Relaxed surfaces of Sc2CuGe (P21/m)

Miller indices refer to the conventional cell with roughly a = 5.5 Å, b = 4.0 Å, c = 7.2 Å, beta = 110.5°. A slab's termination, or an adsorbate's site, needn't be the most stable one. Unless it was free, the lattice is the bulk crystal's, which may come from another functional.

A (100) slab (4 Cu, 4 Ge and 8 Sc atoms, net moment 2.9 μB), relaxed in r2SCAN:
16
Lattice="4.001 0 0 0 7.1112 0 0 0 23.1672" pbc="T T F"
Sc 1 2.571 7.594
Sc 1 6.279 7.604
Ge 3.001 4.42 8.122
Cu 3.001 0.87 8.263
Cu 1 4.428 9.718
Ge 1 0.872 9.817
Sc 3.001 2.727 10.525
Sc 3.001 6.133 10.517
Sc 1 4.384 12.642
Sc 1 0.978 12.65
Ge 3.001 6.239 13.35
Cu 3.001 2.683 13.45
Cu 1 6.241 14.904
Ge 1 2.691 15.045
Sc 3.001 0.833 15.563
Sc 3.001 4.541 15.574

A (11-2) slab (8 Cu, 8 Ge and 16 Sc atoms, net moment 3.8 μB), relaxed in r2SCAN:
32
Lattice="6.7891 0 0 0.1832 8.424 0 0 0 23.5429" pbc="T T F"
Ge 0.797 5.323 7.431
Cu 4.095 1.103 7.581
Sc 2.894 3.654 7.768
Sc 6.469 7.85 7.775
Ge 1.68 1.142 8.233
Sc 6.313 2.899 8.175
Cu 5.222 5.384 8.273
Sc 2.961 6.994 8.334
Sc 4.022 1.357 10.119
Cu 1.781 2.915 10.11
Sc 0.75 5.488 10.205
Ge 5.305 7.196 10.173
Sc 3.995 4.73 10.583
Sc 0.518 0.439 10.754
Ge 6.184 3.022 10.991
Cu 2.932 7.21 11.07
Cu 6.113 5.117 12.473
Ge 2.679 0.881 12.551
Sc 1.555 3.464 12.788
Sc 5.051 7.597 12.96
Sc 1.506 6.839 13.338
Cu 0.293 0.988 13.433
Sc 4.841 2.546 13.424
Ge 3.741 5.132 13.37
Sc 6.085 5.333 15.209
Ge 0.393 2.762 15.31
Cu 3.824 6.943 15.27
Sc 2.549 1.004 15.368
Sc 5.968 0.25 15.775
Sc 2.577 4.477 15.768
Cu 4.767 2.8 15.962
Ge 1.459 7.004 16.112

A (012) slab (8 Cu, 8 Ge and 16 Sc atoms, net moment 3.4 μB), relaxed in r2SCAN:
32
Lattice="5.4849 0 0 -2.3395 10.4465 0 0 0 23.5569" pbc="T T F"
Ge 4.06 4.479 7.458
Cu 2.849 9.692 7.591
Sc -0.199 2.005 7.777
Sc -1.413 7.146 7.858
Sc 1.329 5.014 8.196
Ge 1.358 7.802 8.24
Cu 2.594 2.64 8.323
Sc 0.08 10.325 8.359
Sc 2.943 9.526 10.122
Ge 4.009 1.576 10.197
Sc 4.177 4.372 10.226
Cu 2.796 6.8 10.217
Sc 1.264 2.066 10.616
Sc 0.072 7.397 10.69
Ge 1.364 4.858 11.024
Cu 0.173 10.149 11.128
Cu 2.973 3.362 12.428
Ge 1.782 8.654 12.533
Sc 4.221 0.999 12.941
Sc 3.074 6.114 12.867
Cu 0.349 6.711 13.34
Sc -1.032 9.139 13.331
Ge 1.476 1.489 13.36
Sc 0.203 3.986 13.435
Cu 2.891 0.424 15.234
Sc 3.065 3.187 15.198
Ge 1.788 5.709 15.317
Sc 1.817 8.497 15.361
Sc -0.927 6.365 15.699
Sc 0.199 1.06 15.78
Cu 0.296 3.819 15.966
Ge -0.915 9.033 16.099

A (011) slab (6 Cu, 6 Ge and 12 Sc atoms, net moment 3.8 μB), relaxed in r2SCAN:
24
Lattice="5.4849 0 0 -2.3395 7.8169 0 0 0 24.981" pbc="T T F"
Cu 2.968 5.459 7.894
Sc 0.133 5.96 8.304
Sc 4.147 3.014 8.616
Ge 1.407 3.677 8.819
Ge 4.126 0.211 8.974
Sc 1.333 1.015 9.493
Sc 2.983 5.821 10.361
Cu 0.202 6.844 10.805
Cu 2.836 3.155 10.858
Sc 0.138 4.058 11.45
Sc 4.247 1.03 11.769
Ge 1.466 1.606 12.206
Ge 1.679 6.211 12.775
Sc -1.102 6.787 13.212
Sc 3.007 3.759 13.531
Cu 0.309 4.662 14.123
Cu 2.943 0.973 14.176
Sc 0.162 1.996 14.62
Sc 1.812 6.802 15.488
Ge -0.98 7.606 16.007
Ge 1.738 4.14 16.162
Sc -1.002 4.803 16.365
Sc 3.013 1.857 16.677
Cu 0.178 2.358 17.087
